Relaxed structures: Pm-3m SrTiO3(100) on P21/c ZnAs2(100)

4 cells of SrTiO3(100) on 1 of ZnAs2(100), with [001] along [010]; the film is strained by +2.2% and −2.0% in the plane and +0.1% along its normal. The learned potential PET-MAD placed the film on the substrate, for up to three pairs of terminations. DFT then relaxed up to 6 Å on each side of the interface, with the rest of the substrate held and the rest of the film rigid, and the same atoms of each slab alone.

The strained slab of Pm-3m SrTiO3(100) alone (60 O, 20 Sr and 20 Ti atoms), relaxed in r2SCAN+rVV10:
100
Lattice="7.6511 0 0 0 7.9776 0 0 0 30.72" pbc="T T F"
O 1.91 0.211 6.563
O 5.735 0.22 6.569
O 1.91 4.208 6.569
O 5.735 4.2 6.563
Ti 3.82 0.393 6.715
Ti 7.648 0.393 6.715
O 0.002 2.203 6.697
O 3.817 2.202 6.697
Ti 3.822 4.381 6.715
Ti 7.645 4.381 6.715
O 3.827 6.191 6.698
O 7.643 6.191 6.697
Sr 1.909 2.312 8.461
Sr 5.734 2.309 8.455
Sr 1.908 6.298 8.454
Sr 5.735 6.301 8.46
O 0 0.283 8.559
O 3.819 0.283 8.56
O 3.825 4.271 8.56
O 7.644 4.271 8.559
Ti 3.819 0.229 10.53
Ti 7.65 0.229 10.53
O 5.734 0.304 10.511
O 1.909 0.398 10.514
O 3.865 2.335 10.525
O 7.604 2.335 10.525
Ti 3.824 4.218 10.53
Ti 7.644 4.218 10.53
O 1.909 4.293 10.511
O 5.734 4.386 10.514
O 0.039 6.324 10.525
O 3.778 6.323 10.525
O 3.821 0.291 12.46
O 7.647 0.291 12.46
Sr 1.909 2.286 12.46
Sr 5.734 2.286 12.46
O 3.821 4.28 12.46
O 7.647 4.28 12.46
Sr 1.909 6.274 12.46
Sr 5.734 6.274 12.46
O 1.909 0.291 14.413
Ti 3.821 0.291 14.413
O 5.734 0.291 14.413
Ti 7.647 0.291 14.413
O 3.821 2.286 14.413
O 7.647 2.286 14.413
O 1.909 4.28 14.413
Ti 3.821 4.28 14.413
O 5.734 4.28 14.413
Ti 7.647 4.28 14.413
O 3.821 6.274 14.413
O 7.647 6.274 14.413
O 3.821 0.291 16.367
O 7.647 0.291 16.367
Sr 1.909 2.286 16.367
Sr 5.734 2.286 16.367
O 3.821 4.28 16.367
O 7.647 4.28 16.367
Sr 1.909 6.274 16.367
Sr 5.734 6.274 16.367
O 1.909 0.291 18.321
Ti 3.821 0.291 18.321
O 5.734 0.291 18.321
Ti 7.647 0.291 18.321
O 3.821 2.286 18.321
O 7.647 2.286 18.321
O 1.909 4.28 18.321
Ti 3.821 4.28 18.321
O 5.734 4.28 18.321
Ti 7.647 4.28 18.321
O 3.821 6.274 18.321
O 7.647 6.274 18.321
Sr 1.911 2.289 20.212
Sr 5.736 2.289 20.212
Sr 1.911 6.277 20.212
Sr 5.736 6.277 20.212
O 3.821 0.288 20.255
O 7.646 0.288 20.255
O 3.821 4.276 20.255
O 7.646 4.276 20.255
O 1.91 0.285 22.213
O 5.735 0.285 22.213
O 3.822 2.28 22.228
O 7.647 2.28 22.228
O 1.91 4.274 22.213
O 5.735 4.274 22.213
O 3.822 6.269 22.228
O 7.647 6.269 22.228
Ti 0 0.301 22.267
Ti 3.825 0.301 22.267
Ti 0 4.29 22.267
Ti 3.825 4.29 22.267
Sr 1.914 2.294 23.954
Sr 5.739 2.294 23.954
Sr 1.914 6.283 23.954
Sr 5.739 6.283 23.954
O 3.818 0.285 24.165
O 7.644 0.285 24.165
O 3.818 4.274 24.165
O 7.644 4.274 24.165

The interface (48 As, 60 O, 20 Sr, 20 Ti and 24 Zn atoms), relaxed in r2SCAN+rVV10:
172
Lattice="7.6511 0 0 0 7.9776 0 0 0 60.48" pbc="T T F"
As 4.222 0.972 7.742
As 7.254 4.96 7.743
Zn 6.577 0.993 8.289
Zn 4.898 4.982 8.292
As 3.851 2.945 9.166
As 7.585 3.022 9.221
As 7.62 6.935 9.167
As 3.891 7.013 9.225
Zn 1.919 2.98 10.632
Zn 1.904 6.97 10.629
As 5.689 3 10.783
As 5.787 6.988 10.787
As 1.873 0.986 11.966
As 1.952 4.976 11.967
Zn 5.753 1.008 12.134
Zn 5.724 4.994 12.135
As 3.74 1.01 13.526
As 0.085 4.999 13.526
As 0.058 0.979 13.567
As 3.768 4.968 13.567
As 0.574 2.997 14.857
Zn 3.054 2.981 14.887
Zn 0.772 6.97 14.887
As 3.251 6.986 14.857
As 4.4 2.976 16.922
Zn 6.88 2.992 16.891
Zn 4.597 6.981 16.891
As 7.077 6.965 16.922
As 7.593 1.005 18.212
As 3.883 4.994 18.212
As 3.911 0.975 18.253
As 7.566 4.963 18.253
Zn 1.908 0.994 19.674
Zn 1.917 4.983 19.674
As 5.774 0.993 19.803
As 5.702 4.982 19.803
As 1.877 2.989 21.02
As 1.949 6.978 21.02
Zn 5.743 2.989 21.148
Zn 5.734 6.977 21.148
As 0.058 2.977 22.611
As 3.74 3.008 22.57
As 0.085 6.996 22.57
As 3.768 6.966 22.611
Zn 0.772 0.99 23.931
As 3.251 1.006 23.9
As 0.574 4.995 23.9
Zn 3.054 4.979 23.931
Zn 4.597 1.001 25.935
Zn 6.88 4.99 25.935
As 7.077 0.985 25.966
As 4.4 4.974 25.966
As 3.911 2.972 27.296
As 7.593 3.003 27.255
As 3.883 6.992 27.255
As 7.566 6.961 27.296
Zn 1.919 2.974 28.721
Zn 1.907 6.963 28.721
As 5.768 3.001 28.844
As 5.709 6.989 28.845
As 2.127 0.979 30.061
As 1.699 4.967 30.061
Zn 5.721 1.011 30.187
Zn 5.757 5 30.187
As 0.167 0.964 31.457
As 3.66 4.952 31.455
As 3.841 0.94 31.792
As 7.637 4.93 31.794
As 3.412 3.079 32.944
As 0.415 7.068 32.945
Zn 0.714 2.738 33.056
Zn 3.117 6.727 33.055
O 0.103 2.467 34.978
O 3.733 6.453 34.973
Sr 5.728 0.252 35.195
Sr 5.745 4.244 35.196
O 3.882 1.914 35.286
O 7.595 5.902 35.286
Sr 1.942 0.391 35.373
Sr 1.886 4.387 35.369
O 7.621 0.24 36.962
O 3.831 4.229 36.966
O 1.919 2.223 37.129
Ti 0.01 2.339 37.112
Ti 3.852 2.299 37.061
O 5.783 2.255 37.066
O 1.912 6.246 37.119
O 5.698 6.205 37.069
Ti 3.823 6.325 37.117
Ti 7.628 6.288 37.061
O 3.844 0.199 37.259
O 0.023 4.189 37.262
O 0.003 2.155 39.045
O 3.825 6.144 39.044
Sr 1.907 0.267 39.094
Sr 5.754 0.274 39.084
O 3.859 2.271 39.072
Sr 1.927 4.254 39.095
Sr 5.734 4.26 39.081
O 7.626 6.261 39.072
O 0.004 0.241 41.002
O 3.829 0.241 41.002
Ti 0.004 2.235 41.002
O 1.916 2.235 41.002
Ti 3.829 2.235 41.002
O 5.742 2.235 41.002
O 0.004 4.229 41.002
O 3.829 4.229 41.002
Ti 0.004 6.224 41.002
O 1.916 6.224 41.002
Ti 3.829 6.224 41.002
O 5.742 6.224 41.002
Sr 1.916 0.241 42.956
Sr 5.742 0.241 42.956
O 0.004 2.235 42.956
O 3.829 2.235 42.956
Sr 1.916 4.229 42.956
Sr 5.742 4.229 42.956
O 0.004 6.224 42.956
O 3.829 6.224 42.956
O 0.004 0.241 44.91
O 3.829 0.241 44.91
Ti 0.004 2.235 44.91
O 1.916 2.235 44.91
Ti 3.829 2.235 44.91
O 5.742 2.235 44.91
O 0.004 4.229 44.91
O 3.829 4.229 44.91
Ti 0.004 6.224 44.91
O 1.916 6.224 44.91
Ti 3.829 6.224 44.91
O 5.742 6.224 44.91
Sr 1.916 0.241 46.864
Sr 5.742 0.241 46.864
O 0.004 2.235 46.864
O 3.829 2.235 46.864
Sr 1.916 4.229 46.864
Sr 5.742 4.229 46.864
O 0.004 6.224 46.864
O 3.829 6.224 46.864
O 0.009 0.293 48.797
O 3.834 0.293 48.797
Ti 0.004 2.164 48.788
Ti 3.83 2.164 48.788
O 1.919 2.299 48.81
O 5.744 2.299 48.81
O 0.009 4.282 48.797
O 3.834 4.282 48.797
Ti 0.004 6.152 48.788
Ti 3.83 6.152 48.788
O 1.919 6.287 48.81
O 5.744 6.287 48.81
O 0.005 2.226 50.755
O 3.831 2.226 50.755
O 0.005 6.214 50.755
O 3.831 6.214 50.755
Sr 1.917 0.275 50.854
Sr 5.743 0.275 50.854
Sr 1.917 4.264 50.854
Sr 5.743 4.264 50.854
O 0.007 0.163 52.627
O 3.833 0.163 52.627
Ti 0.003 2.342 52.599
Ti 3.828 2.342 52.599
O 0.007 4.152 52.627
O 3.833 4.152 52.627
Ti 0.003 6.33 52.599
Ti 3.828 6.33 52.599
O 1.922 2.163 52.761
O 5.747 2.163 52.761
O 1.922 6.152 52.761
O 5.747 6.152 52.761

The strained slab of Pm-3m SrTiO3(100) alone (60 O, 20 Sr and 20 Ti atoms), relaxed in r2SCAN+rVV10:
100
Lattice="7.6511 0 0 0 7.9776 0 0 0 30.72" pbc="T T F"
O 0.006 2.241 6.552
O 3.832 2.241 6.552
O 0.006 6.23 6.552
O 3.832 6.23 6.552
Sr 1.916 0.192 6.765
Sr 5.742 0.19 6.762
Sr 1.917 4.177 6.762
Sr 5.742 4.18 6.765
O 3.846 0.247 8.498
O 7.642 0.247 8.498
Ti 0.004 2.173 8.457
O 1.918 2.228 8.505
Ti 3.831 2.173 8.457
O 5.744 2.26 8.507
O 0.02 4.236 8.498
O 3.816 4.236 8.498
Ti 0.005 6.162 8.457
O 1.918 6.249 8.506
Ti 3.83 6.162 8.457
O 5.744 6.217 8.506
Sr 1.918 0.209 10.507
Sr 5.743 0.209 10.507
O 0.006 2.232 10.46
O 3.831 2.232 10.46
Sr 1.918 4.198 10.507
Sr 5.743 4.198 10.507
O 0.006 6.22 10.461
O 3.831 6.22 10.46
O 0.005 0.225 12.401
O 3.831 0.225 12.401
Ti 0.005 2.219 12.401
O 1.918 2.219 12.401
Ti 3.831 2.219 12.401
O 5.744 2.219 12.401
O 0.005 4.214 12.401
O 3.831 4.214 12.401
Ti 0.005 6.208 12.401
O 1.918 6.208 12.401
Ti 3.831 6.208 12.401
O 5.744 6.208 12.401
Sr 1.918 0.225 14.355
Sr 5.744 0.225 14.355
O 0.005 2.219 14.355
O 3.831 2.219 14.355
Sr 1.918 4.214 14.355
Sr 5.744 4.214 14.355
O 0.005 6.208 14.355
O 3.831 6.208 14.355
O 0.005 0.225 16.309
O 3.831 0.225 16.309
Ti 0.005 2.219 16.309
O 1.918 2.219 16.309
Ti 3.831 2.219 16.309
O 5.744 2.219 16.309
O 0.005 4.214 16.309
O 3.831 4.214 16.309
Ti 0.005 6.208 16.309
O 1.918 6.208 16.309
Ti 3.831 6.208 16.309
O 5.744 6.208 16.309
Sr 1.918 0.225 18.263
Sr 5.744 0.225 18.263
O 0.005 2.219 18.263
O 3.831 2.219 18.263
Sr 1.918 4.214 18.263
Sr 5.744 4.214 18.263
O 0.005 6.208 18.263
O 3.831 6.208 18.263
O 0.011 0.278 20.197
O 3.836 0.278 20.197
Ti 0.006 2.148 20.187
Ti 3.832 2.148 20.187
O 1.92 2.283 20.21
O 5.746 2.283 20.21
O 0.011 4.267 20.197
O 3.836 4.267 20.197
Ti 0.006 6.137 20.187
Ti 3.832 6.137 20.187
O 1.92 6.272 20.21
O 5.746 6.272 20.21
O 0.007 2.21 22.155
O 3.833 2.21 22.155
O 0.007 6.199 22.155
O 3.833 6.199 22.155
Sr 1.919 0.259 22.253
Sr 5.745 0.259 22.253
Sr 1.919 4.248 22.253
Sr 5.745 4.248 22.253
O 0.009 0.147 24.026
O 3.835 0.147 24.026
Ti 0.004 2.326 23.998
Ti 3.83 2.326 23.998
O 0.009 4.136 24.026
O 3.835 4.136 24.026
Ti 0.004 6.315 23.998
Ti 3.83 6.315 23.998
O 1.923 2.147 24.16
O 5.749 2.147 24.16
O 1.923 6.136 24.16
O 5.749 6.136 24.16
